Relaxed surfaces of Ba2Mg2Pd3Ag12 (R-3m)

Miller indices refer to the conventional cell with roughly a = 9.7 Å, c = 14.2 Å. A slab's termination, or an adsorbate's site, needn't be the most stable one. Unless it was free, the lattice is the bulk crystal's, which may come from another functional.

A (10-11) slab (48 Ag, 8 Ba, 8 Mg and 12 Pd atoms), relaxed in r2SCAN:
76
Lattice="7.3304 0 0 1.9805 14.5264 0 0 0 30.2232" pbc="T T F"
Pd 1.286 7.54 8.297
Ba 6.124 5.365 8.689
Ba 6.986 12.492 8.807
Ag 5.705 1.594 9.121
Ag 2.424 5.276 9.098
Ag 6.523 8.952 9.105
Ag 3.324 12.708 9.126
Ag 2.837 0.613 9.419
Ag 3.775 7.886 9.438
Ag 1.957 10.005 9.387
Ag 1.008 2.653 9.463
Ag 3.74 3.205 10.396
Ag 4.638 10.516 10.427
Mg 8.272 7.226 10.82
Mg 9.274 14.51 10.802
Pd 4.64 0.865 11.519
Ag 6.435 3.075 11.467
Pd 1.535 4.432 11.543
Ag 3.931 5.931 11.456
Pd 5.583 8.163 11.543
Ag 7.406 10.307 11.477
Pd 2.443 11.749 11.509
Ag 4.858 13.24 11.487
Mg 1.948 1.685 12.242
Mg 2.917 8.958 12.251
Ag 6.613 5.761 12.543
Ag 7.568 13.022 12.567
Ag 2.015 6.288 13.541
Ag 6.495 1.143 13.554
Ag 7.483 8.39 13.56
Ag 2.976 13.537 13.573
Ag 3.696 0.082 13.991
Ag 0.575 3.662 13.996
Ba 4.188 3.66 14.013
Ag 4.698 7.325 13.993
Ag 1.564 10.922 13.985
Ba 5.186 10.92 14.015
Pd 1.478 1.296 15.116
Pd 2.483 8.561 15.107
Ag 6.593 2.531 16.23
Ag 3.386 6.194 16.227
Ba 7.103 6.196 16.21
Ag 7.595 9.774 16.232
Ag 4.378 13.461 16.238
Ba 8.086 13.462 16.209
Ag 3.808 1.466 16.664
Ag 1.946 3.568 16.682
Ag 4.797 8.714 16.669
Ag 2.966 10.846 16.65
Ag 4.678 4.096 17.68
Ag 5.704 11.361 17.656
Mg 1.044 0.898 17.972
Mg 2.013 8.172 17.982
Pd 5.708 1.694 18.68
Pd 2.426 5.424 18.68
Pd 6.652 8.991 18.704
Ag 8.414 11.142 18.736
Pd 3.498 12.633 18.714
Ag 5.866 14.076 18.746
Ag 7.36 3.925 18.767
Ag 4.856 6.781 18.757
Mg 3.02 2.631 19.403
Mg 3.998 9.873 19.421
Ag 7.552 6.651 19.827
Ag 8.634 13.867 19.796
Ag 7.516 1.97 20.786
Ag 2.953 7.203 20.76
Ag 8.455 9.243 20.804
Ag 3.985 14.377 20.836
Ag 4.768 0.904 21.118
Ag 1.537 4.58 21.125
Ag 5.586 8.263 21.102
Ag 2.618 11.675 21.098
Ba 6.286 11.891 21.416
Ba 5.168 4.492 21.535
Pd 2.675 2.316 21.926

A (10-11) slab (24 Ag, 4 Ba, 4 Mg and 6 Pd atoms), relaxed in r2SCAN with the first 13 atoms held:
38
Lattice="7.3304 0 0 -0.9902 7.2632 0 0 0 29.1179" pbc="T T F"
Mg 5.369 1.712 12.258
Ag 0.724 5.767 12.575
Ag 0.859 1.117 13.61
Ag 5.35 6.261 13.61
Ag 3.635 0.084 13.977
Ag 6.748 3.65 13.977
Ba 3.112 3.683 14.006
Pd 5.845 1.297 15.112
Ag 0.724 2.51 16.246
Ba 0.258 6.174 16.217
Ag 3.951 6.207 16.246
Ag 3.5 1.477 16.614
Ag 5.35 3.596 16.614
Pd 6.994 0.293 8.301
Ba 1.199 5.352 8.733
Ag 1.751 1.703 9.112
Ag 4.889 5.298 9.112
Ag 4.492 0.634 9.423
Ag 6.319 2.727 9.423
Ag 3.609 3.248 10.463
Mg -0.963 7.239 10.837
Pd 2.695 0.89 11.541
Ag 0.868 3.042 11.489
Pd 5.822 4.472 11.541
Ag 3.443 5.992 11.489
Ag 2.638 4.096 17.677
Mg 6.312 0.889 17.973
Pd 1.671 1.716 18.704
Ag -0.092 3.866 18.727
Pd 4.865 5.376 18.704
Ag 2.498 6.832 18.727
Mg 4.354 2.598 19.417
Ag -0.251 6.617 19.814
Ag -0.157 1.957 20.783
Ag 4.379 7.154 20.783
Ag 2.725 0.978 21.094
Ag 5.739 4.431 21.094
Ba 2.064 4.597 21.376

A (0001) slab (36 Ag, 6 Ba, 6 Mg and 9 Pd atoms), relaxed in r2SCAN with the first 19 atoms held:
57
Lattice="9.6411 0 0 -4.8206 8.3495 0 0 0 28.8088" pbc="T T F"
Mg 0 5.566 12.67
Ag 2.454 1.417 13.385
Ag 7.187 1.417 13.385
Ag 4.821 5.516 13.385
Pd 4.821 0 13.562
Pd -2.41 4.175 13.562
Pd 2.41 4.175 13.562
Ag 0 2.833 13.74
Ag -2.367 6.933 13.74
Ag 2.367 6.933 13.74
Mg 4.821 2.783 14.455
Ba 0 0 15.755
Ag 3.414 0.347 15.947
Ag 6.227 0.347 15.947
Ag 2.008 2.783 15.947
Ag 7.633 2.783 15.947
Ag 3.414 5.219 15.947
Ag 6.227 5.219 15.947
Ba 0 5.566 16.139
Mg 0 0 7.863
Ag -2.378 4.194 8.756
Ag 2.378 4.194 8.756
Ag 0 8.312 8.756
Pd 0 2.708 8.871
Pd -2.476 6.996 8.871
Pd 2.476 6.996 8.871
Ag 2.339 1.35 9.006
Ag 7.302 1.35 9.006
Ag 4.821 5.649 9.006
Mg 0 5.566 9.306
Ba 4.821 2.783 10.89
Ag -1.409 3.124 11.21
Ag 1.409 3.124 11.21
Ag -2.819 5.567 11.21
Ag 2.819 5.567 11.21
Ag -1.41 8.007 11.21
Ag 1.41 8.007 11.21
Ba 0 0 11.255
Mg 4.821 2.783 17.473
Ag 0 2.709 18.1
Ag -2.474 6.995 18.1
Ag 2.474 6.995 18.1
Pd 2.455 1.417 18.312
Pd 7.186 1.417 18.312
Pd 4.821 5.515 18.312
Ag 4.821 0.01 18.537
Ag 2.419 4.17 18.537
Ag 7.222 4.17 18.537
Mg 0 0 19.527
Ag -1.372 2.421 20.615
Ag 1.372 2.421 20.615
Ag -3.41 5.951 20.615
Ag 3.41 5.951 20.615
Ag -2.039 8.327 20.615
Ag 2.039 8.327 20.615
Ba 0 5.566 20.843
Ba 4.821 2.783 21.023

A (01-12) slab (48 Ag, 8 Ba, 8 Mg and 12 Pd atoms), relaxed in r2SCAN:
76
Lattice="7.3304 0 0 0 19.2823 0 0 0 26.6658" pbc="T T F"
Ag 7.008 2.664 8.008
Ag 7.008 16.618 8.008
Pd 3.953 9.641 8.438
Mg 6.575 9.641 9.017
Mg 6.637 0 9.06
Ag 4.483 2.116 9.144
Ag 4.613 7.212 9.146
Ag 4.613 12.07 9.146
Ag 4.483 17.167 9.144
Ba 2.146 4.875 9.304
Ba 2.146 14.407 9.304
Ag 1.841 1.437 9.493
Ag 1.87 8.226 9.515
Ag 1.87 11.056 9.515
Ag 1.841 17.846 9.493
Ag 5.837 4.748 9.611
Ag 5.837 14.534 9.611
Pd 6.799 2.373 10.638
Pd 6.894 7.16 10.589
Pd 6.894 12.122 10.589
Pd 6.799 16.91 10.638
Ag 0.394 9.641 11.625
Ba 4.157 9.641 11.601
Ag 0.422 0 11.684
Ba 4.122 0 11.729
Ag 4.397 3.391 11.722
Ag 4.397 15.891 11.722
Ag 4.514 6.165 11.774
Ag 4.514 13.117 11.774
Mg 7.318 4.83 12.167
Mg 7.318 14.452 12.167
Ag 1.707 2.478 12.265
Ag 1.728 7.183 12.275
Ag 1.728 12.1 12.275
Ag 1.707 16.804 12.265
Ag 6.34 2.128 13.333
Pd 2.675 4.83 13.333
Ag 6.34 7.609 13.333
Ag 6.34 11.673 13.333
Pd 2.675 14.452 13.333
Ag 6.34 17.154 13.333
Ag 3.643 2.478 14.401
Ag 3.622 7.183 14.391
Ag 3.622 12.1 14.391
Ag 3.643 16.804 14.401
Mg 5.362 4.83 14.499
Mg 5.362 14.452 14.499
Ba 1.227 0 14.937
Ag 0.953 3.391 14.943
Ag 0.835 6.165 14.892
Ag 0.835 13.117 14.892
Ag 0.953 15.891 14.943
Ag 4.928 0 14.982
Ag 4.955 9.641 15.041
Ba 1.193 9.641 15.065
Pd 5.882 2.373 16.028
Pd 5.882 16.91 16.028
Pd 5.786 7.16 16.077
Pd 5.786 12.122 16.077
Ag 6.843 4.748 17.054
Ag 6.843 14.534 17.054
Ag 3.509 1.437 17.173
Ag 3.48 8.226 17.151
Ag 3.48 11.056 17.151
Ag 3.509 17.846 17.173
Ba 3.204 4.875 17.362
Ba 3.204 14.407 17.362
Ag 0.867 2.116 17.522
Ag 0.737 7.212 17.52
Ag 0.737 12.07 17.52
Ag 0.867 17.167 17.522
Mg 6.043 0 17.606
Mg 6.106 9.641 17.648
Pd 1.397 9.641 18.228
Ag 5.673 2.664 18.658
Ag 5.673 16.618 18.658

A (11-20) slab (36 Ag, 6 Ba, 6 Mg and 9 Pd atoms), relaxed in r2SCAN with the first 19 atoms held:
57
Lattice="7.3304 0 0 1.9805 10.8658 0 0 0 28.8554" pbc="T T F"
Ag 2.84 3.848 12.721
Ag 6.471 7.018 12.721
Ag 0 0 13.322
Pd 0.495 2.716 13.725
Ag 5.616 4.377 13.681
Ag 3.695 6.489 13.681
Pd 1.485 8.149 13.725
Ag 2.705 1.056 13.768
Ag 6.606 9.809 13.768
Ag 0.99 5.433 14.127
Ag 5.481 1.585 14.729
Ag 3.83 9.281 14.729
Pd 3.665 0 16.135
Mg 0.971 1.133 16.135
Ag 6.922 3.724 16.135
Ba 3.228 3.768 16.135
Ag 2.389 7.142 16.135
Ba 6.082 7.098 16.135
Mg 8.34 9.733 16.135
Ag 5.255 1.753 8.155
Ag 4.056 9.112 8.155
Ag 2.629 0.974 8.851
Ag 0.99 5.433 8.878
Ag 6.682 9.891 8.851
Ag 5.615 4.418 8.973
Ag 3.696 6.448 8.973
Pd 7.699 2.729 9.138
Pd 1.612 8.136 9.138
Ag 0 0 9.179
Ag 2.947 3.712 9.771
Ag 6.364 7.154 9.771
Ba 5.133 1.646 11.333
Mg 7.333 4.309 11.337
Pd 4.655 5.433 11.326
Mg 1.978 6.556 11.337
Ba 4.178 9.219 11.333
Ag 1.451 1.693 11.351
Ag 7.86 9.173 11.351
Ag 5.489 1.55 17.567
Ag 3.822 9.315 17.567
Ag 0.99 5.433 18.054
Ag 2.735 1.067 18.53
Pd 0.499 2.71 18.506
Ag 5.545 4.336 18.526
Ag 3.765 6.529 18.526
Pd 8.812 8.156 18.506
Ag 6.576 9.798 18.53
Ag 0 0 19.004
Ag 2.746 3.883 19.68
Ag 6.564 6.983 19.68
Mg 7.291 4.372 20.669
Mg 2.02 6.493 20.669
Ag 1.341 1.7 20.896
Pd 4.655 5.433 20.867
Ag 7.97 9.166 20.896
Ba 5.011 1.763 21.057
Ba 4.3 9.103 21.057

A (11-23) slab (48 Ag, 8 Ba, 8 Mg and 12 Pd atoms), relaxed in r2SCAN with the first 33 atoms held:
76
Lattice="7.3304 0 0 -0.9902 15.4485 0 0 0 29.9282" pbc="T T F"
Mg -0.019 6.025 12.208
Ag 4.491 4.549 12.28
Ag 6.34 9.056 12.28
Ag 1.715 3.836 13.112
Ba 1.248 11.522 13.133
Ag 4.942 11.537 13.173
Pd 2.675 6.423 13.269
Pd 5.845 14.148 13.269
Ag 0.408 1.31 13.364
Ba 4.102 1.325 13.405
Ag 3.635 9.01 13.425
Ag 6.34 3.79 14.258
Mg 5.369 6.822 14.33
Ag 0.859 8.297 14.258
Ag 3.5 13.606 14.681
Ag 0.724 14.691 14.838
Pd 5.845 9.635 14.964
Ag 3.635 4.579 15.09
Ag 0.859 5.664 15.247
Mg 6.321 12.448 15.599
Ag 6.34 0.031 15.67
Ag 3.5 10.973 15.67
Ba 1.248 2.496 16.523
Ag 0.724 10.259 16.503
Ag 4.942 2.512 16.564
Pd 5.845 5.122 16.659
Pd 1.685 12.847 16.659
Ba 3.112 7.748 16.796
Ag 6.748 7.733 16.755
Ag 2.645 15.434 16.816
Ag 5.35 10.214 17.649
Ag -0.131 14.72 17.649
Mg 4.379 13.245 17.72
Ag 5.356 0.829 8.037
Ag 2.622 1.833 8.189
Ag -0.031 2.513 8.934
Mg 0.112 15.015 8.883
Ag 4.518 13.722 9.016
Ba 2.201 5.232 9.544
Ag 5.932 5.109 9.818
Ba 4.253 10.207 9.791
Ag 1.747 12.808 9.823
Pd 3.635 0.018 9.993
Ag 4.583 2.645 10.072
Pd -0.412 7.615 10.051
Ag 0.474 10.327 10.095
Ag 6.383 12.776 10.775
Mg 6.384 0.392 10.91
Ag 1.867 1.963 10.915
Ag 4.502 7.156 11.288
Ag 1.804 8.273 11.438
Pd 6.825 3.209 11.586
Ag 3.66 13.568 11.726
Ag 0.808 14.717 11.867
Ag 3.545 4.562 18.074
Ag 0.728 5.688 18.192
Pd 5.86 0.614 18.342
Ag 2.554 10.984 18.486
Ag -0.136 12.106 18.645
Ag 3.49 1.872 19.012
Mg 6.287 3.428 19.044
Ag 5.381 6.499 18.982
Ag 0.78 1.189 19.861
Pd 1.704 3.819 19.939
Ag 3.857 8.998 19.931
Pd 4.766 11.679 19.871
Ag 2.561 6.489 20.141
Ag 5.771 14.173 20.111
Ba 0.021 9.049 20.277
Ba 2.169 14.053 20.384
Ag 5.403 1.342 20.991
Ag -0.18 5.566 20.957
Mg 4.258 4.386 21.148
Pd 4.883 6.984 21.523
Ag 2.768 2.035 21.728
Ag 0.036 2.994 21.92

A (01-11) slab (60 Ag, 10 Ba, 10 Mg and 15 Pd atoms), relaxed in r2SCAN with the first 28 atoms held:
95
Lattice="9.6411 0 0 -4.8206 16.5672 0 0 0 27.9113" pbc="T T F"
Ag 3.414 3.945 11.852
Ag 6.227 3.945 11.852
Mg 4.821 10.931 12.304
Ag 0 11.524 12.708
Ag 0 0.836 12.8
Pd 4.821 6.18 12.754
Mg 4.821 1.428 13.204
Ag 3.414 8.415 13.656
Ag 6.227 8.415 13.656
Ag -2.367 16.383 13.845
Ag 2.367 16.383 13.845
Ba 0 8.074 13.859
Ag 2.008 2.717 13.956
Ag 7.633 2.717 13.956
Pd -2.41 11.001 13.956
Pd 2.41 11.001 13.956
Ag 2.454 5.619 14.067
Ag 7.187 5.619 14.067
Ba 4.821 13.928 14.052
Ag -1.406 13.587 14.256
Ag 1.406 13.587 14.256
Mg 4.821 4.006 14.708
Ag 0 4.599 15.112
Ag 4.821 10.478 15.204
Pd 0 15.822 15.158
Mg 0 11.07 15.607
Ag 3.414 1.49 16.06
Ag 6.227 1.49 16.06
Ag 4.821 8.975 8.042
Mg 4.821 15.012 8.677
Ba 4.821 5.438 8.823
Ba 0 10.679 8.798
Ag -1.428 5.658 8.995
Ag 1.428 5.658 8.995
Ag 2.467 0.068 9.057
Ag 7.174 0.068 9.057
Ag -2.443 13.675 9.136
Ag 2.443 13.675 9.136
Pd 2.535 8.238 9.252
Pd 7.106 8.238 9.252
Ag 2.224 3.004 9.378
Ag 7.417 3.004 9.378
Ag 3.403 10.914 9.495
Ag 6.238 10.914 9.495
Mg 0 1.161 10.012
Ag 4.821 1.861 10.17
Ag 0 7.72 10.357
Pd 4.821 13.054 10.535
Mg 4.821 8.341 10.815
Ba 0 15.025 11.268
Ag -3.392 15.317 11.33
Ag 3.392 15.317 11.33
Pd 2.449 1.343 11.533
Pd 7.192 1.343 11.533
Ag 2.45 6.726 11.483
Ag 7.192 6.726 11.483
Ag -1.929 9.657 11.538
Ag 1.929 9.657 11.538
Ba 0 4.287 11.693
Ag -2.386 12.522 11.671
Ag 2.386 12.522 11.671
Ag -2.434 9.474 16.235
Ag 2.434 9.474 16.235
Ba 0 1.17 16.309
Pd 2.46 4.101 16.359
Pd 7.181 4.101 16.359
Ag -2.888 12.339 16.372
Ag 2.888 12.339 16.372
Ag -2.368 15.273 16.433
Ag 2.368 15.273 16.433
Ag -1.425 6.67 16.586
Ag 1.425 6.67 16.586
Ba 4.821 6.985 16.644
Mg 0 13.663 17.098
Pd 0 8.938 17.366
Ag 4.821 14.28 17.558
Ag 4.821 3.605 17.709
Mg 0 4.19 17.994
Ag -1.42 11.072 18.414
Ag 1.42 11.072 18.414
Ag 2.425 2.467 18.558
Ag 7.216 2.467 18.558
Pd -2.274 13.747 18.657
Pd 2.274 13.747 18.657
Ag -2.373 8.321 18.771
Ag 2.373 8.321 18.771
Ag 2.487 5.379 18.852
Ag 7.154 5.379 18.852
Ag -3.349 16.294 18.952
Ag 3.349 16.294 18.952
Ba 4.821 11.334 19.119
Ba 0 16.552 19.136
Mg 0 6.974 19.219
Pd 0 1.956 19.439
Ag 0 12.999 19.877

A (12-32) slab (48 Ag, 8 Ba, 8 Mg and 12 Pd atoms), relaxed in r2SCAN with the first 30 atoms held:
76
Lattice="11.0448 0 0 1.3145 12.0399 0 0 0 27.2006" pbc="T T F"
Ag 1.314 6.572 11.481
Pd 4.076 6.25 11.722
Pd 9.598 6.25 11.722
Ag 6.837 5.927 11.963
Ag 2.542 1.933 12.323
Ag 4.905 3.679 12.309
Ba 11.122 9.677 12.28
Ag 10.835 0.944 12.604
Mg 11.07 3.869 12.563
Ag 5.313 0.874 12.656
Ag 5.609 8.314 12.805
Pd 7.494 10.34 13.165
Ag 8.064 0.325 13.526
Ag 2.839 7.695 13.727
Ag 8.361 7.765 13.675
Mg 2.603 4.77 13.768
Ag 8.769 4.96 14.022
Ag 11.132 6.706 14.008
Ba 3.866 11.002 14.05
Ag 6.837 2.712 14.368
Pd 4.076 2.389 14.609
Pd 9.598 2.389 14.609
Ag 1.314 2.067 14.85
Ba 5.6 5.817 15.168
Ag 9.379 10.113 15.21
Ag 11.742 11.859 15.196
Mg 5.548 0.009 15.451
Ag 1.105 9.054 15.543
Ag 6.627 9.124 15.491
Ag 11.132 4.454 15.692
Ag 1.496 3.225 8.036
Ag 7.189 3.474 8.127
Mg 0.95 0.275 8.222
Ba 2.519 6.688 8.227
Ag 9.796 2.459 8.264
Ag 7.599 0.662 8.379
Ag 6.939 10.143 8.747
Pd 4.107 10.131 8.885
Ag 1.358 9.728 9.123
Ba 4.323 1.466 9.192
Pd 9.651 10.041 9.169
Ag 8.056 5.953 9.382
Ag 10.526 7.558 9.492
Ag 10.814 4.766 9.709
Ag 5.386 4.911 9.696
Mg 5.497 7.835 9.812
Ag 9.81 0.143 10.018
Pd 0.626 2.174 10.316
Ag 2.593 4.18 10.573
Ag 2.875 11.63 10.847
Mg 8.141 8.597 10.912
Ag 8.313 11.599 10.881
Ag 5.598 10.616 11.148
Ba 8.067 2.862 11.174
Ag 3.223 8.816 11.157
Pd 2.006 6.48 16.064
Ag 3.89 8.497 16.35
Ag 8.35 3.864 16.527
Ag 2.783 3.877 16.595
Mg 8.177 0.8 16.697
Ag 3.17 1.095 16.876
Ag 5.488 2.968 16.956
Ba 9.424 7.216 17.062
Ag 2.617 10.93 17.223
Pd 5.369 10.64 17.289
Pd 10.917 10.482 17.486
Ag 8.108 10.24 17.697
Ag 6.101 7.927 17.985
Ag 3.929 6.065 18.051
Mg 1.726 8.324 18.157
Ag 5.7 0.607 18.274
Ba 11.126 1.834 18.267
Ag 0.988 5.38 18.336
Ag 6.65 5.174 18.401
Pd 7.672 2.474 18.666
Ag 9.456 4.559 19.035

A (01-15) slab (48 Ag, 8 Ba, 8 Mg and 12 Pd atoms), relaxed in r2SCAN with the first 25 atoms held:
76
Lattice="9.6411 0 0 4.8206 14.7106 0 0 0 26.5709" pbc="T T F"
Ag 4.821 7.481 11.3
Pd 2.41 6.269 11.903
Pd 7.231 6.269 11.903
Ag 6.829 13.624 11.903
Ag 12.454 13.624 11.903
Ag 9.641 5.058 12.505
Ag 2.454 3.603 12.629
Ag 7.187 3.603 12.629
Ba 4.821 10.929 12.624
Ag 8.235 11.32 12.693
Ag 11.047 11.32 12.693
Mg 4.821 5.242 13.198
Pd 4.821 2.32 13.256
Mg 9.641 14.108 13.315
Ag 3.414 8.03 13.82
Ag 6.227 8.03 13.82
Ag 2.454 1.037 13.883
Ag 7.187 1.037 13.883
Ba 9.641 8.421 13.889
Ag 4.821 14.293 14.007
Ag 2.008 5.726 14.61
Ag 7.633 5.726 14.61
Pd 7.231 13.081 14.61
Pd 12.051 13.081 14.61
Ag 9.641 11.87 15.213
Mg 9.641 0.229 7.967
Ba 4.821 9.683 8.36
Ag 8.24 9.227 8.543
Ag 11.042 9.227 8.543
Ag 4.821 0.774 8.724
Ag 2.149 2.159 8.686
Ag 7.492 2.159 8.686
Pd 7.156 14.236 9.238
Pd 12.127 14.236 9.238
Ag 2.777 6.967 9.28
Ag 6.864 6.967 9.28
Ba 4.821 4.192 9.71
Ag 4.821 12.922 9.855
Ag 8.233 4.525 9.981
Ag 11.049 4.525 9.981
Ag 7.238 11.534 9.964
Ag 12.044 11.534 9.964
Mg 9.641 13.037 10.114
Mg 9.641 7.203 10.315
Pd 9.641 10.272 10.601
Ag 3.42 1.251 11.136
Ag 6.221 1.251 11.136
Ba 9.641 1.557 11.182
Ag 7.271 8.97 11.238
Ag 12.011 8.97 11.238
Ag 7.191 10.381 15.266
Ag 12.091 10.381 15.266
Ba 9.641 3.036 15.416
Ag 3.427 3.413 15.358
Ag 6.214 3.413 15.358
Pd 4.821 9.089 15.903
Mg 4.821 12.162 16.202
Mg 4.821 6.343 16.382
Ag 7.237 7.833 16.539
Ag 12.045 7.833 16.539
Ag 1.438 0.085 16.56
Ag 8.204 0.085 16.56
Ag 9.641 6.4 16.699
Ba 4.821 0.435 16.81
Ag 7.617 12.362 17.231
Ag 11.666 12.362 17.231
Pd 2.36 5.161 17.269
Pd 7.281 5.161 17.269
Ag 4.821 3.924 17.78
Ag 2.402 2.537 17.866
Ag 7.239 2.537 17.866
Ag 3.421 10.122 17.966
Ag 6.22 10.122 17.966
Ba 9.641 9.638 18.177
Pd 9.641 1.606 18.312
Mg 9.641 4.247 18.576
